Relaxed structures from a DFT study of the aqueous equilibrium HI ⇌ I⁻ + H⁺

They can include metastable forms and fragments. Learned potentials proposed many of the starting structures.

A dissolved species (1 H and 1 I atoms, singlet), relaxed in B3LYP-D4 in a continuum of water:
2
pbc="F F F"
I 0.653 0.156 -0.457
H -0.653 -0.156 0.457

A dissolved species with 12 outer waters (25 H, 1 I and 12 O atoms, singlet), relaxed in B3LYP-D4 in a continuum of water:
38
pbc="F F F"
I -1.388 -2.78 3.273
H -1.492 -4.358 2.892
O 3.076 -1.514 -1.979
H 2.373 -1.928 -1.424
H 2.783 -1.646 -2.894
O -1.544 0.785 1.37
H -1.562 1.599 0.809
H -2.121 0.134 0.9
O 2.305 0.995 -0.962
H 2.656 0.178 -1.384
H 1.931 0.675 -0.107
O 1.511 0.064 3.979
H 1.683 -0.78 4.421
H 0.545 0.237 4.117
O 1.04 -2.294 -0.303
H 0.947 -3.121 0.193
H 1.057 -1.564 0.372
O -1.184 0.528 4.055
H -1.392 0.714 3.106
H -1.508 1.296 4.548
O -3.028 -0.973 -0.12
H -2.323 -1.147 -0.8
H -3.187 -1.829 0.305
O -1.521 2.87 -0.416
H -0.971 3.627 -0.164
H -0.993 2.382 -1.101
O -0.123 1.33 -2.169
H -0.018 1.657 -3.092
H 0.793 1.253 -1.795
O -1.015 -1.289 -1.918
H -0.305 -1.71 -1.382
H -0.706 -0.361 -2.053
O 1.049 -0.091 1.249
H 0.109 0.22 1.271
H 1.334 -0.089 2.193
O 0.07 2.262 -4.777
H 0.63 3.052 -4.844
H 0.49 1.618 -5.37

A dissolved species with 12 outer waters (25 H, 1 I and 12 O atoms, singlet), relaxed in B3LYP-D4 in a continuum of water:
38
pbc="F F F"
I 1.44 2.772 -3.784
H 0.26 3.89 -3.648
O 0.682 3.43 0.172
H 1.09 3.425 -0.707
H -0.202 3.011 0.045
O -1.142 0.277 2.065
H -1.532 0.086 2.95
H -1.014 -0.612 1.654
O 1.468 1.146 1.6
H 1.307 1.996 1.129
H 0.573 0.88 1.913
O -0.578 -2.182 0.886
H 0.225 -1.806 0.458
H -1.233 -2.264 0.152
O -1.012 -3.016 3.481
H -0.851 -2.791 2.535
H -1.585 -3.798 3.463
O -2.23 -2.144 -1.332
H -1.825 -1.292 -1.622
H -3.16 -1.935 -1.157
O -0.848 0.172 -1.863
H -0.757 0.581 -2.736
H -1.193 0.882 -1.264
O 1.393 -0.694 -0.447
H 1.487 -0.013 0.268
H 0.673 -0.349 -1.025
O 3.76 -0.715 -1.787
H 4.022 -1.643 -1.877
H 2.891 -0.735 -1.307
O -2.05 -0.681 4.499
H -1.755 -1.578 4.205
H -3.013 -0.745 4.582
O 3.659 0.61 -4.196
H 3.199 0.034 -4.824
H 3.668 0.1 -3.35
O -1.659 1.967 0.024
H -2.555 2.338 0.012
H -1.604 1.394 0.833

A dissolved species with 12 outer waters (25 H, 1 I and 12 O atoms, singlet), relaxed in B3LYP-D4 in a continuum of water:
38
pbc="F F F"
I 1.085 -4.392 -2.137
H 2.441 -5.25 -1.862
O -1.574 -2.576 -2.609
H -2.453 -2.625 -3.013
H -1.735 -2.413 -1.646
O 0.263 0.769 2.235
H 0.533 -0.098 1.855
H -0.214 1.194 1.484
O -0.896 1.862 -0.099
H -0.214 1.364 -0.614
H -0.522 2.764 0.041
O 2.31 2.661 1.687
H 1.692 1.951 1.969
H 2.732 2.31 0.867
O -2.938 0.2 0.808
H -2.778 0.188 1.78
H -2.283 0.852 0.469
O -2.133 0.209 3.501
H -1.215 0.37 3.174
H -2.108 -0.676 3.894
O 0.422 4.241 0.461
H 1.132 3.762 0.96
H -0.019 4.8 1.118
O 0.096 -0.682 -3.631
H -0.525 -1.385 -3.312
H 0.745 -1.145 -4.182
O 0.738 -1.544 0.77
H -0.169 -1.89 0.571
H 1.301 -2.32 0.908
O -1.83 -2.148 0.082
H -2.291 -1.3 0.341
H -2.296 -2.856 0.552
O 1.047 0.305 -1.267
H 0.767 -0.071 -2.139
H 1.006 -0.434 -0.618
O 3.304 1.725 -0.729
H 4.05 1.109 -0.668
H 2.531 1.168 -1.001

A dissolved species with 12 outer waters (24 H, 1 I and 12 O atoms, charge -1, singlet), relaxed in B3LYP-D4 in a continuum of water:
37
pbc="F F F"
I 2.65 0.952 -1.538
O 0.833 2.713 1.118
H 1.375 2.424 0.359
H 0.467 1.866 1.467
O 2.32 -0.865 1.634
H 2.548 -0.37 0.823
H 2.281 -1.807 1.337
O -2.5 2.031 -1.461
H -2.174 2.744 -0.845
H -2.388 2.393 -2.353
O -0.857 -2.426 -2.099
H -0.939 -1.521 -1.702
H -1.187 -2.337 -3.006
O -1.796 1.255 3.743
H -2.368 0.555 4.091
H -1.227 0.812 3.065
O -1.578 3.845 0.321
H -0.693 3.488 0.574
H -2.142 3.689 1.116
O -0.784 0.011 -0.89
H 0.102 0.33 -1.161
H -1.411 0.739 -1.145
O -0.197 0.214 1.811
H 0.678 -0.245 1.844
H -0.515 0.082 0.887
O 2.216 -3.448 0.653
H 2.074 -3.201 -0.295
H 1.402 -3.903 0.917
O 1.861 -2.586 -1.935
H 2.139 -1.648 -1.889
H 0.876 -2.551 -2.051
O -3.14 3.322 2.556
H -2.702 2.547 2.99
H -4.01 2.996 2.28
O 3.077 -3.869 -4.07
H 3.07 -4.81 -3.839
H 2.639 -3.423 -3.307

A dissolved species with 12 outer waters (24 H, 1 I and 12 O atoms, charge -1, singlet), relaxed in B3LYP-D4 in a continuum of water:
37
pbc="F F F"
I -0.498 1.664 2.859
O 2.812 -1.671 -1.378
H 2.354 -1.239 -2.138
H 3.116 -0.927 -0.801
O 3.506 0.301 0.439
H 2.891 1.047 0.24
H 3.088 -0.143 1.212
O -0.957 -0.685 0.161
H -0.807 -0.12 0.946
H -0.313 -1.431 0.25
O 1.651 2.31 -0.051
H 1.131 2.28 0.775
H 1.048 1.896 -0.719
O -2.159 2.827 -1.939
H -2.826 2.658 -2.62
H -2.603 2.601 -1.082
O 2.05 -1.022 2.475
H 1.381 -0.33 2.633
H 1.633 -1.626 1.819
O -0.079 1.045 -1.78
H -0.423 0.391 -1.123
H -0.828 1.671 -1.938
O 1.477 -0.397 -3.471
H 0.925 -1.011 -3.978
H 0.84 0.15 -2.945
O -3.284 2.106 0.459
H -3.504 1.155 0.309
H -2.562 2.082 1.117
O 1.003 -2.553 0.397
H 1.662 -2.326 -0.318
H 0.881 -3.513 0.373
O -3.684 -0.61 0.001
H -3.962 -0.776 -0.913
H -2.711 -0.783 0.009
O -1.074 -1.886 3.676
H -1.009 -0.929 3.49
H -0.165 -2.202 3.554

A dissolved species with 12 outer waters (24 H, 1 I and 12 O atoms, charge -1, singlet), relaxed in B3LYP-D4 in a continuum of water:
37
pbc="F F F"
I 0.806 -0.017 2.92
O -3.016 1.522 0.187
H -2.6 0.623 0.228
H -3.969 1.383 0.29
O -1.497 2.449 -1.997
H -0.914 1.661 -2.057
H -2.159 2.187 -1.321
O 4.562 2.181 -0.418
H 4.743 3.037 -0.004
H 3.597 2.032 -0.273
O -1.377 2.811 2.038
H -2.039 2.369 1.456
H -0.819 2.078 2.365
O 0.125 3.768 -0.119
H -0.379 3.528 0.694
H -0.439 3.415 -0.847
O -1.512 -0.726 0.271
H -1.796 -1.677 0.226
H -0.944 -0.649 1.064
O -0.098 -4.561 1.236
H 0.166 -5.398 0.824
H 0.653 -3.935 1.06
O 1.887 -2.759 0.77
H 1.835 -2.493 -0.181
H 1.637 -1.963 1.278
O -2.26 -3.335 0.128
H -1.486 -3.839 0.49
H -2.331 -3.613 -0.798
O 1.868 1.671 -0.081
H 1.297 2.485 -0.073
H 1.684 1.234 0.776
O 0.195 0.166 -1.706
H -0.432 -0.194 -1.031
H 0.839 0.689 -1.17
O 1.747 -2.085 -1.901
H 1.262 -2.762 -2.397
H 1.166 -1.283 -1.925
